Relaxed point defects in MgCd3Te4 (P-43m)

Each is one defect in a periodic cell, named by the atoms that it adds and removes. Nearby atoms may have rearranged, and its site needn't be the most stable one. Unless it was free, the lattice is the bulk crystal's, which may come from another functional.

One interstitial B atom (BCd18Mg6Te24, charge +1), relaxed in r2SCAN+rVV10:
49
Lattice="6.4961 -6.4961 6.4961 6.4961 -6.4961 -6.4961 6.4961 12.9922 0" pbc="T T T"
Te 8.195 -4.978 -4.969
Te 11.38 4.865 -4.889
Cd 6.529 -3.283 -3.267
Cd 9.723 6.444 -3.253
Cd 9.765 0.032 -3.239
Cd 6.476 3.23 -3.223
Cd 12.984 3.23 -3.249
Cd 9.743 -6.499 -3.103
Te 11.409 8.058 -1.653
Te 11.411 -4.865 -1.581
Te 8.128 -1.629 -1.645
Te 14.577 -1.604 -1.58
Te 11.4 1.605 -1.577
Te 8.084 4.867 -1.588
Te 14.567 4.864 -1.578
Te 1.703 -1.522 -1.536
Te 4.792 1.519 -1.535
Mg 13 -6.484 0.013
Cd 16.212 -3.255 0.008
Cd 9.764 -3.224 0.001
B 3.254 -0.006 -0.021
Mg 6.587 -0.014 -0.008
Mg 12.991 0.002 0.043
Mg 19.39 0.01 -0.016
Cd 16.219 3.225 0.004
Cd 9.764 3.258 0.009
Cd 3.231 3.382 -0.016
Mg 6.491 6.498 -0.011
Mg 12.973 6.483 0.011
Cd 9.76 9.611 -0.012
Te 4.801 -1.53 1.54
Te 11.42 -8.15 1.572
Te 14.582 -4.894 1.635
Te 8.071 -4.849 1.566
Te 11.378 -1.611 1.645
Te 8.106 1.628 1.608
Te 14.609 1.612 1.646
Te 4.896 4.913 1.617
Te 11.397 4.893 1.64
Te 8.092 8.077 1.617
Cd 9.744 -6.497 3.094
Cd 6.477 -3.23 3.238
Cd 9.766 0.051 3.244
Cd 6.502 3.264 3.245
Cd 13.014 3.265 3.273
Cd 9.717 6.465 3.257
Te 8.075 -1.559 4.848
Te 11.398 1.637 4.909
Te 11.352 8.123 4.852

One interstitial B atom (BCd18Mg6Te24, charge -1, atomic moments summing to 1 μB), loosely relaxed in r2SCAN+rVV10:
49
Lattice="6.4961 -6.4961 6.4961 6.4961 -6.4961 -6.4961 6.4961 12.9922 0" pbc="T T T"
Te 8.009 -4.775 -5.044
Te 11.329 4.929 -4.964
Cd 9.885 -6.049 -3.392
Cd 9.778 0.097 -3.287
Cd 12.929 3.318 -3.258
Cd 9.719 6.568 -3.318
Cd 12.601 -3.303 -3.159
Cd 6.555 -3.468 -3.003
B 11.027 -4.416 -2.076
Te 8.104 -7.993 -1.796
Te 14.472 -1.582 -1.729
Te 8.037 -1.465 -1.685
Te 4.88 1.616 -1.673
Te 8.06 4.949 -1.682
Te 11.365 1.674 -1.586
Te 11.311 8.002 -1.462
Te 11.08 -6.002 -0.623
Cd 9.921 -3.144 -0.444
Cd 9.73 -9.582 -0.099
Cd 16.18 -3.155 -0.147
Cd 3.301 3.316 -0.089
Mg 6.47 6.595 -0.098
Mg 6.588 -6.535 0.026
Cd 3.22 -3.138 -0.008
Mg 13.005 0.044 -0.023
Mg 6.475 0.069 0.01
Cd 9.661 3.303 -0.019
Mg 13.381 -6.947 0.445
Te 8.146 -4.728 1.475
Te 11.332 -1.571 1.498
Te 14.601 1.699 1.535
Te 4.869 5.023 1.499
Te 14.635 -4.781 1.59
Te 4.853 -1.511 1.61
Te 7.974 1.756 1.621
Te 11.349 4.927 1.579
Te 8.036 8.186 1.55
Te 11.401 -8.387 1.893
Cd 9.722 -6.422 3.101
Cd 9.678 0.076 3.102
Cd 6.46 -3.266 3.161
Cd 12.913 -3.182 3.181
Cd 12.972 3.299 3.2
Cd 9.653 6.536 3.183
Te 8.086 -8.027 4.821
Te 8.132 -1.613 4.775
Te 11.331 1.656 4.79
Te 11.31 8.147 4.821
Mg 12.925 6.533 6.409

One interstitial B atom (BCd18Mg6Te24, charge -3), loosely relaxed in r2SCAN+rVV10:
49
Lattice="6.4961 -6.4961 6.4961 6.4961 -6.4961 -6.4961 6.4961 12.9922 0" pbc="T T T"
Te 7.843 -4.676 -5.214
Te 11.255 4.926 -4.983
Te 8.186 1.636 -4.913
Cd 9.752 -5.75 -3.436
Cd 9.661 6.663 -3.369
Cd 9.833 0.009 -3.297
Cd 12.903 3.295 -3.316
Cd 12.708 -3.764 -2.908
Cd 6.711 -3.569 -2.856
Te 7.929 -7.873 -1.908
B 10.951 -4.655 -1.95
Te 14.458 -1.6 -1.762
Te 11.255 -11.224 -1.712
Te 4.84 1.67 -1.68
Te 8.075 4.96 -1.696
Te 7.984 -1.373 -1.632
Te 11.413 1.621 -1.599
Te 11.295 7.958 -1.417
Cd 10.011 -3.113 -0.663
Cd 10.102 -8.939 -0.401
Te 11.114 -6.199 -0.381
Cd 16.151 -3.183 -0.193
Cd 3.224 -3.091 -0.06
Mg 19.283 0.057 -0.147
Cd 9.73 3.31 -0.072
Cd 3.26 3.418 -0.144
Mg 6.375 0.098 0.045
Mg 13.1 0.056 0.032
Mg 6.404 6.467 -0.019
Mg 6.563 -6.556 0.104
Mg 13.328 -7.138 0.66
Te 8.126 -4.685 1.445
Te 14.728 1.839 1.385
Te 11.387 -1.595 1.47
Te 8.065 1.727 1.547
Te 8.016 8.174 1.487
Te 4.732 -1.454 1.646
Te 4.942 4.809 1.635
Te 11.339 4.891 1.66
Te 11.336 -8.547 2.208
Cd 9.723 -6.378 3.034
Cd 6.464 -3.191 3.106
Cd 12.961 -3.224 3.15
Cd 9.759 0.054 3.058
Cd 13.062 3.204 3.18
Cd 9.623 6.58 3.202
Te 8.022 -7.982 4.821
Te 8.096 -1.486 4.76
Te 11.375 1.612 4.813

One interstitial B atom (BCd18Mg6Te24, charge -2, atomic moments summing to 0.5 μB), loosely relaxed in r2SCAN+rVV10:
49
Lattice="6.4961 -6.4961 6.4961 6.4961 -6.4961 -6.4961 6.4961 12.9922 0" pbc="T T T"
Te 7.818 -4.704 -5.239
Te 11.272 4.929 -4.966
Te 8.228 1.69 -4.844
Cd 9.698 -5.838 -3.514
Cd 9.652 6.636 -3.364
Cd 12.9 3.306 -3.277
Cd 9.847 0.019 -3.25
Cd 12.637 -3.44 -2.958
Cd 6.632 -3.572 -2.938
B 10.994 -4.684 -2.145
Te 7.974 -7.867 -1.883
Te 11.24 -11.227 -1.716
Te 14.492 -1.561 -1.718
Te 4.884 1.609 -1.656
Te 8.068 4.955 -1.683
Te 8.101 -1.54 -1.631
Te 11.399 1.645 -1.553
Te 11.273 7.976 -1.442
Te 11.167 -6.127 -0.528
Cd 10.113 -3.238 -0.538
Cd 9.975 -9.069 -0.299
Cd 16.186 -3.181 -0.174
Cd 3.284 3.344 -0.127
Mg 6.427 6.526 -0.065
Cd 3.221 -3.104 -0.028
Mg 6.472 0.013 0.014
Mg 13.085 0.075 0.049
Cd 9.671 3.293 -0.016
Mg 6.55 -6.526 0.082
Mg 13.388 -6.992 0.638
Te 14.727 1.842 1.405
Te 8.16 -4.714 1.465
Te 11.377 -1.597 1.489
Te 8 8.193 1.509
Te 4.778 -1.47 1.624
Te 7.978 1.728 1.611
Te 4.916 4.896 1.567
Te 11.334 4.91 1.632
Te 11.396 -8.424 2.103
Cd 9.677 -6.407 3.131
Cd 6.466 -3.218 3.116
Cd 9.683 0.04 3.082
Cd 12.94 -3.22 3.187
Cd 13.025 3.217 3.159
Cd 9.627 6.588 3.172
Te 8.093 -1.553 4.802
Te 11.347 1.614 4.778
Te 14.51 4.968 4.829
Mg 12.768 6.536 6.325

One interstitial B atom (BCd18Mg6Te24, charge +2, atomic moments summing to 0.5 μB), loosely relaxed in r2SCAN+rVV10:
49
Lattice="6.4961 -6.4961 6.4961 6.4961 -6.4961 -6.4961 6.4961 12.9922 0" pbc="T T T"
Te 8.305 -5.078 -5.081
Te 11.358 4.857 -4.899
Te 8.073 1.573 -4.824
Cd 6.508 -3.267 -3.256
Cd 12.973 3.23 -3.272
Cd 9.692 6.398 -3.254
Cd 9.8 0.038 -3.225
Cd 6.525 3.259 -3.228
Cd 9.741 -6.497 -3.014
Te 8.155 -1.651 -1.673
Te 11.432 8.009 -1.701
Te 11.432 -4.843 -1.578
Te 14.554 -1.606 -1.57
Te 11.425 1.606 -1.568
Te 14.551 4.84 -1.574
Te 8.09 4.839 -1.542
Te 1.823 -1.414 -1.431
Te 4.666 1.416 -1.427
Mg 12.995 -6.47 0.01
Cd 16.161 -3.254 0.03
Cd 9.789 -3.21 -0.001
B 3.254 -0.005 -0.015
Mg 6.659 -0.017 -0.026
Mg 19.322 0.022 -0.031
Cd 16.194 3.212 0.009
Cd 9.82 3.253 0.034
Cd 3.199 3.48 -0.036
Mg 6.491 6.495 -0.004
Mg 12.979 6.471 0.006
Cd 9.782 9.513 -0.039
Mg 12.988 -0.002 0.071
Te 4.68 -1.418 1.415
Te 11.435 -8.173 1.541
Te 8.057 -4.823 1.532
Te 8.132 1.639 1.603
Te 4.899 4.917 1.617
Te 8.087 8.071 1.615
Te 11.376 -1.624 1.683
Te 14.603 1.617 1.681
Te 11.416 4.92 1.674
Cd 9.744 -6.497 3.004
Cd 9.798 0.094 3.244
Cd 6.512 3.264 3.224
Cd 6.504 -3.252 3.255
Cd 12.97 3.236 3.27
Cd 9.683 6.454 3.268
Te 8.05 -1.507 4.799
Te 11.321 8.149 4.822
Te 11.394 1.659 4.952

One interstitial Cl atom (Cd18ClMg6Te24, charge +1), loosely relaxed in r2SCAN+rVV10:
49
Lattice="6.4961 -6.4961 6.4961 6.4961 -6.4961 -6.4961 6.4961 12.9922 0" pbc="T T T"
Mg 6.534 -6.502 -6.458
Te 8.2 -4.888 -4.915
Te 11.391 4.853 -4.887
Te 11.356 -1.495 -4.575
Cd 9.699 6.448 -3.354
Cd 9.735 -6.58 -3.261
Cd 6.457 -3.437 -3.241
Cd 12.963 3.264 -3.18
Cd 12.962 -3.324 -3.143
Cd 9.582 0.038 -3.019
Te 11.314 -4.955 -1.558
Te 14.582 -1.655 -1.563
Te 7.87 -1.632 -1.58
Te 11.272 1.718 -1.553
Te 14.582 4.883 -1.559
Te 11.277 7.975 -1.575
Te 17.854 1.531 -1.535
Te 7.974 11.187 -1.521
Te 6.022 2.922 -1.373
Te 8.05 4.916 -1.336
Cl 4.214 0.634 -1.206
Cd 9.595 -3.286 -0.086
Cd 16.315 -3.264 -0.063
Mg 6.311 0.104 -0.06
Mg 12.962 0.063 -0.129
Mg 12.957 -6.594 -0.045
Cd 16.225 3.222 0.004
Mg 12.959 6.45 0.043
Cd 3.278 -3.272 0.08
Cd 3.35 3.467 0.152
Mg 6.428 6.557 0.247
Cd 9.712 3.205 0.257
Te 11.175 -1.44 1.363
Te 14.693 -5.024 1.458
Te 11.413 -8.195 1.634
Te 8.105 -4.948 1.645
Te 14.544 1.564 1.582
Te 4.945 -1.667 1.666
Te 8.017 1.503 1.715
Te 11.405 4.87 1.718
Te 8.12 8.132 1.728
Cd 12.828 -3.299 2.419
Cd 9.471 -6.89 3.111
Cd 6.442 -3.382 3.288
Cd 9.66 -0.077 3.334
Cd 12.916 3.094 3.281
Cd 9.718 6.449 3.31
Te 8.085 -1.752 4.91
Te 11.371 1.455 4.928

One interstitial Cl atom (Cd18ClMg6Te24, charge +3), loosely relaxed in r2SCAN+rVV10:
49
Lattice="6.4961 -6.4961 6.4961 6.4961 -6.4961 -6.4961 6.4961 12.9922 0" pbc="T T T"
Te 11.336 5.17 -4.853
Te 8.172 -4.818 -4.777
Te 11.42 -1.615 -4.683
Te 7.995 1.582 -4.639
Cd 12.898 3.499 -3.296
Cd 6.607 -3.144 -3.205
Cd 9.782 -6.366 -3.115
Cd 9.775 0.045 -3.124
Cd 6.463 3.324 -3.103
Cd 9.793 6.616 -3.016
Te 11.501 1.712 -1.664
Te 8.171 -8.114 -1.618
Te 14.628 -1.675 -1.629
Te 11.477 -4.87 -1.493
Te 4.995 -4.765 -1.546
Te 8.172 -1.578 -1.509
Te 8.119 4.974 -1.547
Te 4.909 1.717 -1.449
Cl 2.066 -1.008 -1.243
Cd 9.916 -9.68 -0.083
Mg 13.022 0.004 -0.13
Cd 9.773 3.248 -0.085
Mg 6.645 -6.417 -0.029
Cd 9.844 -3.199 0.039
Mg 6.552 0.041 -0.003
Mg 0.256 0.056 0.04
Mg 6.349 6.323 0.021
Mg 13.033 -6.485 0.094
Cd 3.642 -2.992 0.053
Cd 3.272 3.339 0.142
Cd 15.955 -3.066 0.441
Te 7.715 8.717 0.858
Te 14.932 1.375 1.344
Te 8.161 1.669 1.534
Te 11.405 4.98 1.53
Te 8.187 -4.846 1.627
Te 11.531 -1.562 1.592
Te 11.403 -8.1 1.681
Te 5.021 -1.423 1.784
Cd 13.233 3.128 2.35
Cd 9.692 -0.082 3.004
Cd 9.999 -6.229 3.184
Cd 6.715 -3.12 3.236
Cd 6.54 3.123 3.257
Cd 10.298 6.104 3.827
Te 5.181 -4.801 4.911
Te 8.232 -1.495 4.969
Te 12.811 3.302 5.157
Te 10.828 1.372 5.257

One interstitial Cl atom (Cd18ClMg6Te24, atomic moments summing to 0.6 μB), loosely relaxed in r2SCAN+rVV10:
49
Lattice="6.4961 -6.4961 6.4961 6.4961 -6.4961 -6.4961 6.4961 12.9922 0" pbc="T T T"
Te 8.169 -4.922 -4.914
Te 11.405 4.879 -4.875
Te 11.353 -1.445 -4.628
Cd 6.561 -3.292 -3.258
Cd 9.85 6.572 -3.253
Cd 9.756 -6.558 -3.229
Cd 12.974 -3.284 -3.225
Cd 12.998 3.229 -3.247
Cd 9.671 0.112 -3.026
Te 11.321 -4.884 -1.579
Te 4.929 -4.844 -1.562
Te 14.59 -1.664 -1.569
Te 17.852 1.497 -1.556
Te 14.572 4.883 -1.58
Te 8.166 4.997 -1.63
Te 7.983 -1.565 -1.546
Te 11.373 1.72 -1.513
Cl 4.165 0.017 -1.269
Te 5.574 2.648 -1.163
Mg 12.988 0.014 -0.056
Mg 12.928 -6.464 0.018
Cd 16.277 -3.27 0.014
Cd 3.24 -3.228 0.043
Cd 9.653 -3.248 -0.018
Mg 6.278 0.072 -0.038
Cd 16.213 3.197 -0.039
Mg 12.964 6.478 0.038
Mg 6.539 12.936 -0.001
Cd 9.611 3.25 0.073
Mg 6.491 6.43 0.081
Cd 3.221 3.468 0.177
Te 11.273 -1.505 1.497
Te 11.41 -8.204 1.564
Te 14.614 -4.918 1.605
Te 14.598 1.556 1.593
Te 11.339 4.855 1.62
Te 8.109 8.075 1.64
Te 8.099 -4.925 1.662
Te 4.926 -1.7 1.72
Te 8.06 1.52 1.677
Cd 13.097 -3.011 2.906
Cd 9.384 -6.995 3.017
Cd 12.792 3.021 3.17
Cd 9.664 -0.06 3.32
Cd 9.709 6.438 3.275
Cd 6.462 -3.352 3.353
Te 14.339 4.593 4.886
Te 8.015 -1.632 4.953
Te 11.329 1.46 4.963

One interstitial Cl atom (Cd18ClMg6Te24, charge +2, atomic moments summing to 0.6 μB), relaxed in r2SCAN+rVV10:
49
Lattice="6.4961 -6.4961 6.4961 6.4961 -6.4961 -6.4961 6.4961 12.9922 0" pbc="T T T"
Te 11.496 5.034 -4.868
Te 8.157 -4.802 -4.815
Te 11.432 -1.606 -4.736
Te 8.044 1.649 -4.721
Cd 9.789 -6.384 -3.186
Cd 13.036 -3.285 -3.173
Cd 6.577 -3.136 -3.222
Cd 9.781 0.056 -3.184
Cd 13.034 3.356 -3.205
Cd 9.811 6.6 -3.202
Cd 6.462 3.348 -3.146
Te 8.189 -8.048 -1.584
Te 4.912 -4.738 -1.612
Te 14.7 -1.604 -1.641
Te 11.431 1.695 -1.613
Te 8.096 5.045 -1.624
Te 11.442 -4.858 -1.519
Te 8.164 -1.56 -1.549
Te 4.923 1.709 -1.494
Cl 2.113 -1.079 -1.202
Cd 9.924 -9.694 -0.105
Mg 6.581 -6.371 -0.082
Mg 13.014 -0.013 -0.131
Cd 9.712 3.317 -0.116
Cd 9.78 -3.222 0.035
Mg 0.287 0.01 -0.011
Mg 6.554 0.044 0.002
Mg 13.036 -6.447 0.066
Cd 3.283 3.341 0.1
Mg 6.597 6.438 0.225
Cd 3.498 -3.249 0.257
Cd 16.072 -3.053 0.31
Te 14.797 1.506 1.365
Te 11.322 5.076 1.418
Te 11.41 -8.07 1.643
Te 11.474 -1.567 1.571
Te 8.127 1.717 1.556
Te 8.118 -4.837 1.65
Te 5.002 -1.473 1.726
Te 8.2 8.163 1.728
Cd 13.065 3.277 2.46
Cd 9.693 -0.029 3.018
Cd 9.959 -6.249 3.167
Cd 6.623 -3.132 3.316
Cd 9.896 6.564 3.358
Te 5.129 -4.89 4.918
Te 8.216 -1.487 4.951
Te 12.984 3.127 5.206
Te 10.978 1.287 5.293

One interstitial Cl atom (Cd36ClMg12Te48, charge -1), relaxed in r2SCAN+rVV10:
97
Lattice="6.4961 12.9922 6.4961 6.4961 6.4961 -12.9922 -6.4961 12.9922 -6.4961" pbc="T T T"
Te 1.472 21.1 -17.869
Cd 0.013 16.251 -16.228
Te 4.898 14.552 -14.558
Te 1.612 17.895 -14.604
Te 4.885 27.606 -14.566
Te 4.885 21.101 -14.466
Cd 3.253 9.755 -12.977
Mg 0 12.997 -12.983
Mg 6.497 12.955 -12.966
Cd 3.255 16.252 -13.018
Mg 0.003 19.508 -13.024
Mg 6.502 19.483 -12.962
Cd 3.225 22.755 -12.954
Mg 6.483 25.957 -12.998
Te 1.633 14.604 -11.42
Te 8.082 14.607 -11.389
Te -1.601 17.923 -11.425
Te 4.886 17.875 -11.378
Te 1.586 21.09 -11.375
Te 4.875 24.395 -11.359
Te 8.06 27.551 -11.381
Te 4.846 11.412 -11.349
Cd 0.027 16.278 -9.824
Cd 3.247 19.492 -9.751
Cd 3.249 6.518 -9.732
Cd 0.019 9.795 -9.686
Cd 6.445 9.761 -9.721
Cd 3.186 12.99 -9.696
Cd 9.723 13.029 -9.721
Cd 6.495 16.248 -9.747
Cd 6.498 22.743 -9.745
Cd 3.247 26.004 -9.724
Te -1.613 14.617 -8.33
Te 4.846 8.136 -8.065
Te 8.083 11.4 -8.087
Te 4.909 14.595 -8.125
Te 1.606 17.882 -8.103
Te 8.1 17.891 -8.096
Te 4.899 21.087 -8.11
Te 11.376 21.103 -8.105
Te 1.605 24.376 -8.1
Te 8.101 24.383 -8.097
Te 4.895 27.602 -8.086
Te 1.512 11.485 -8.004
Cd 3.25 3.257 -6.485
Mg -0.005 6.501 -6.487
Cd 3.183 9.794 -6.498
Mg 6.477 12.999 -6.483
Cd -3.195 16.18 -6.485
Cd 9.733 16.248 -6.476
Cd 3.322 16.281 -6.52
Mg 0.005 19.51 -6.498
Mg 6.523 19.522 -6.486
Mg 12.959 19.481 -6.495
Cd 3.256 22.729 -6.503
Mg -0.158 13.151 -6.336
Te 1.629 8.071 -4.886
Te -1.617 11.156 -4.866
Te 4.902 11.362 -4.889
Cl -1.551 14.541 -4.949
Te 1.832 14.619 -4.876
Te 8.088 14.599 -4.879
Te 4.931 17.925 -4.891
Te 11.368 17.878 -4.871
Te -1.615 18.01 -4.878
Te 1.617 21.104 -4.891
Te 8.101 21.131 -4.862
Te 4.899 24.351 -4.91
Cd -3.193 12.999 -3.301
Cd -0.009 16.184 -3.299
Cd 3.218 25.962 -3.316
Cd 0.009 3.265 -3.233
Cd -3.245 6.504 -3.245
Cd 3.251 6.474 -3.236
Cd 0.027 9.663 -3.207
Cd 6.491 9.737 -3.243
Cd 3.314 12.97 -3.208
Cd 6.49 16.25 -3.239
Cd 3.237 19.473 -3.244
Cd -0.001 22.728 -3.239
Te 1.615 4.884 -1.586
Te 4.888 8.106 -1.608
Te 1.604 11.385 -1.603
Te 4.918 14.607 -1.567
Te 1.593 17.878 -1.612
Te 8.1 17.891 -1.6
Te 4.896 21.069 -1.63
Te 1.609 24.381 -1.601
Cd 3.244 9.735 0.004
Mg 6.494 12.98 0.007
Cd 3.24 16.26 -0.004
Cd 3.217 22.662 -0.016
Te 4.887 11.378 1.613
Te 1.616 14.604 1.614
Te 8.068 14.609 1.581
Te 4.889 17.887 1.613
Cd 3.25 12.999 3.251

One interstitial Fe atom (Cd18FeMg6Te24, charge +2, atomic moments summing to 3.7 μB), relaxed in r2SCAN+rVV10:
49
Lattice="6.4961 -6.4961 6.4961 6.4961 -6.4961 -6.4961 6.4961 12.9922 0" pbc="T T T"
Te 8.142 -4.917 -4.893
Te 11.389 4.877 -4.86
Te 8.125 1.579 -4.837
Cd 6.629 3.339 -3.281
Cd 9.82 0.025 -3.221
Cd 12.995 3.245 -3.235
Cd 9.743 6.455 -3.223
Cd 9.773 -6.498 -3.105
Cd 6.454 -3.145 -3.116
Te 11.362 -11.353 -1.607
Te 4.936 -4.935 -1.616
Te 11.442 -4.872 -1.588
Te 8.192 -1.609 -1.587
Te 14.612 -1.603 -1.562
Te 4.882 1.559 -1.55
Te 11.44 1.607 -1.566
Te 14.599 4.876 -1.584
Te 1.682 -1.547 -1.535
Te 8.143 4.876 -1.527
Mg 6.533 -6.504 0.026
Mg 13.014 -6.472 0.033
Cd 9.823 -3.246 0.026
Cd 16.22 -3.241 0.046
Fe 3.26 0.039 0.043
Mg 6.648 0.012 0.03
Mg 13.024 0.001 0.047
Mg 19.39 0.01 0.012
Cd 9.825 3.24 0.039
Cd 16.228 3.252 0.021
Cd 3.273 3.362 0.02
Mg 6.525 6.493 0.033
Cd 9.773 9.604 0.011
Te 11.425 -8.127 1.599
Te 8.107 -4.843 1.596
Te 4.881 -1.562 1.576
Te 8.168 1.627 1.65
Te 4.935 4.89 1.643
Te 8.112 8.096 1.647
Te 11.409 -1.605 1.661
Te 14.641 1.611 1.656
Te 11.422 4.931 1.652
Cd 9.759 -6.491 3.128
Cd 12.894 3.142 3.184
Cd 9.805 0.031 3.286
Cd 6.555 3.26 3.268
Cd 9.731 6.478 3.283
Cd 6.583 -3.294 3.352
Te 8.115 -1.561 4.901
Te 11.408 1.624 4.974

One interstitial Fe atom (Cd18FeMg6Te24, charge +4, atomic moments summing to 3.7 μB), relaxed in r2SCAN+rVV10:
49
Lattice="6.4961 -6.4961 6.4961 6.4961 -6.4961 -6.4961 6.4961 12.9922 0" pbc="T T T"
Te 8.171 -4.977 -4.974
Te 11.344 4.867 -4.871
Te 8.099 1.537 -4.838
Cd 12.958 3.231 -3.251
Cd 9.821 0.003 -3.22
Cd 9.707 6.437 -3.216
Cd 9.75 -6.513 -3.085
Cd 6.402 -3.157 -3.133
Te 11.43 -4.888 -1.608
Te 8.192 -1.663 -1.633
Te 14.57 -1.616 -1.565
Te 11.426 1.59 -1.572
Te 17.804 1.634 -1.64
Te 14.562 4.859 -1.607
Te 11.421 8.029 -1.638
Te 1.689 -1.537 -1.534
Te 4.818 1.496 -1.531
Te 8.133 4.853 -1.51
Mg 12.987 -6.497 0.013
Cd 9.824 -3.263 0.003
Fe 3.256 -0.021 0.013
Mg 6.684 -0.034 -0.009
Mg 19.308 -0.004 -0.023
Cd 16.179 3.234 0.002
Cd 3.252 3.41 -0.019
Mg 6.508 6.483 0.033
Mg 13.001 6.459 0.013
Cd 9.757 9.548 -0.017
Cd 16.178 -3.268 0.053
Mg 13 -0.014 0.075
Cd 9.817 3.214 0.054
Te 4.83 -1.558 1.531
Te 11.408 -8.167 1.556
Te 8.096 -4.864 1.553
Te 8.15 1.598 1.634
Te 4.922 4.867 1.636
Te 8.085 8.096 1.637
Te 11.375 -1.632 1.665
Te 14.624 1.604 1.661
Te 11.394 4.924 1.656
Cd 9.752 -6.518 3.057
Cd 13.172 -3.125 3.165
Cd 12.837 3.098 3.163
Cd 9.798 0.026 3.283
Cd 6.55 3.23 3.251
Cd 9.683 6.455 3.273
Cd 6.615 -3.384 3.366
Te 8.079 -1.564 4.856
Te 11.373 1.615 4.982

One interstitial Fe atom (Cd18FeMg6Te24, atomic moments summing to 2.2 μB), relaxed in r2SCAN+rVV10:
49
Lattice="6.4961 -6.4961 6.4961 6.4961 -6.4961 -6.4961 6.4961 12.9922 0" pbc="T T T"
Te 7.894 -4.926 -4.915
Te 11.375 4.856 -4.906
Te 11.426 -1.538 -4.848
Te 8.079 1.61 -4.822
Cd 9.737 6.47 -3.286
Cd 9.833 -6.361 -3.217
Cd 6.498 -3.152 -3.155
Cd 9.788 0.06 -3.212
Cd 6.488 3.26 -3.161
Cd 13.045 3.306 -3.242
Te 11.401 8.063 -1.653
Te 8.184 -8.049 -1.635
Te 8.176 -1.576 -1.57
Te 14.615 -1.604 -1.605
Te 4.856 1.468 -1.62
Te 11.448 1.648 -1.59
Te 8.122 4.898 -1.57
Te 11.469 -4.851 -1.518
Cd 9.733 9.675 -0.074
Mg 6.528 -6.497 -0.031
Mg 13.038 -6.52 0.04
Cd 16.196 -3.273 0.027
Cd 9.776 -3.239 0.046
Mg 6.548 0.03 0.032
Mg 12.997 -0.024 0.005
Cd 16.236 3.228 -0.025
Cd 9.786 3.253 0.011
Mg 6.506 6.526 0.002
Cd 3.301 3.263 0.121
Fe 3.615 0.641 0.658
Te 4.88 -1.624 1.485
Te 11.392 -8.133 1.588
Te 8.068 -4.852 1.6
Te 8.142 1.628 1.625
Te 14.597 1.596 1.59
Te 11.413 4.913 1.591
Te 8.103 8.121 1.605
Te 11.404 -1.604 1.66
Cd 9.684 -6.549 3.158
Cd 12.958 3.209 3.217
Cd 6.504 3.254 3.244
Cd 9.733 6.489 3.218
Cd 6.512 -3.184 3.28
Cd 9.75 0.006 3.276
Te 14.578 4.843 4.845
Te 11.367 8.113 4.829
Te 8.16 -1.625 4.937
Te 11.371 1.615 4.912
Mg 12.923 6.433 6.401

One interstitial Fe atom (Cd18FeMg6Te24, charge -2, atomic moments summing to 3.3 μB), relaxed in r2SCAN+rVV10:
49
Lattice="6.4961 -6.4961 6.4961 6.4961 -6.4961 -6.4961 6.4961 12.9922 0" pbc="T T T"
Te 7.884 -4.798 -5.004
Te 11.234 -1.373 -5.008
Te 11.306 4.893 -4.944
Cd 9.635 -6.315 -3.374
Cd 12.8 -3.109 -3.419
Cd 6.42 -3.182 -3.262
Cd 12.982 3.298 -3.31
Cd 9.694 6.494 -3.261
Cd 9.666 0.096 -3.228
Te 4.792 1.699 -1.82
Te 8.101 -8.039 -1.684
Te 14.524 -1.608 -1.697
Te 8.008 4.897 -1.66
Te 11.313 8.127 -1.654
Te 7.984 -1.495 -1.612
Te 11.37 1.699 -1.646
Te 11.419 -4.903 -1.441
Mg 13.123 -6.642 -0.123
Mg 6.46 -6.451 -0.089
Cd 16.187 -3.246 -0.082
Mg 19.39 0.007 -0.062
Mg 12.974 0.059 -0.085
Cd 16.199 3.272 -0.06
Mg 6.458 6.579 -0.058
Cd 3.251 -3.137 -0.013
Cd 9.659 -3.148 -0.022
Mg 6.319 0.189 -0.039
Cd 9.672 3.283 -0.007
Cd 4.27 2.227 1.033
Te 11.358 -8.083 1.512
Te 14.56 -4.881 1.519
Te 8.009 -4.848 1.546
Te 11.359 -1.489 1.534
Te 11.355 4.968 1.538
Te 8.076 8.144 1.545
Te 14.571 1.633 1.566
Te 5.005 -1.661 1.707
Te 8.183 1.518 1.673
Fe 5.78 0.743 2.66
Cd 9.7 -6.46 3.098
Cd 12.937 -3.212 3.085
Cd 12.958 3.318 3.176
Cd 9.676 6.521 3.192
Cd 6.648 -3.197 3.418
Cd 9.684 -0.15 3.397
Te 8.068 -8.035 4.815
Te 11.372 1.665 4.807
Te 11.315 8.114 4.827
Te 8.369 -1.866 5.136

One interstitial Fe atom (Cd18FeMg6Te24, charge -4, atomic moments summing to 2.2 μB), loosely relaxed in r2SCAN+rVV10:
49
Lattice="6.4961 -6.4961 6.4961 6.4961 -6.4961 -6.4961 6.4961 12.9922 0" pbc="T T T"
Cd 9.009 -2.292 -5.619
Te 8.213 -5.296 -5.027
Te 11.458 4.747 -4.983
Fe 10.079 -3.076 -3.376
Cd 12.951 3.051 -3.266
Cd 9.495 -7.006 -3.224
Cd 7.361 -2.932 -3.188
Cd 6.392 3.05 -3.203
Cd 9.954 6.411 -3.223
Cd 9.462 -0.509 -3.045
Cd 12.146 -1.879 -2.491
Te 11.192 -5.099 -2.038
Te 5.156 -4.851 -1.805
Te 4.436 1.826 -1.657
Te 8.224 4.763 -1.745
Te 11.264 1.53 -1.619
Te 14.744 -1.494 -1.473
Te 14.459 4.563 -1.409
Te 7.46 -0.904 -1.027
Cd 9.71 -2.705 -0.704
Mg 12.789 -6.364 -0.183
Cd 3.44 -3.341 -0.149
Mg 6.535 -6.455 -0.001
Cd 16.211 -3.429 0.023
Mg 6.584 6.277 -0.05
Cd 9.921 -9.857 0.079
Mg 12.983 0.051 0.056
Cd 9.638 3.09 0.111
Mg 5.998 0.878 0.521
Te 5.449 4.079 1.061
Te 8.323 -4.824 1.322
Te 11.421 -1.716 1.51
Te 8.16 8.027 1.511
Te 11.599 -8.211 1.582
Te 14.545 -5.027 1.589
Te 4.891 -1.716 1.628
Te 11.436 4.845 1.576
Te 14.699 1.518 1.673
Te 8.144 1.858 2.094
Cd 9.909 -6.499 3.05
Cd 6.695 -3.372 3.089
Cd 9.784 -0.106 3.122
Cd 9.816 6.477 3.206
Cd 13.002 3.151 3.251
Te 8.242 -8.221 4.712
Te 5.025 -4.95 4.827
Te 8.004 -1.543 4.862
Te 11.442 1.469 4.92
Mg 13.105 6.298 6.35
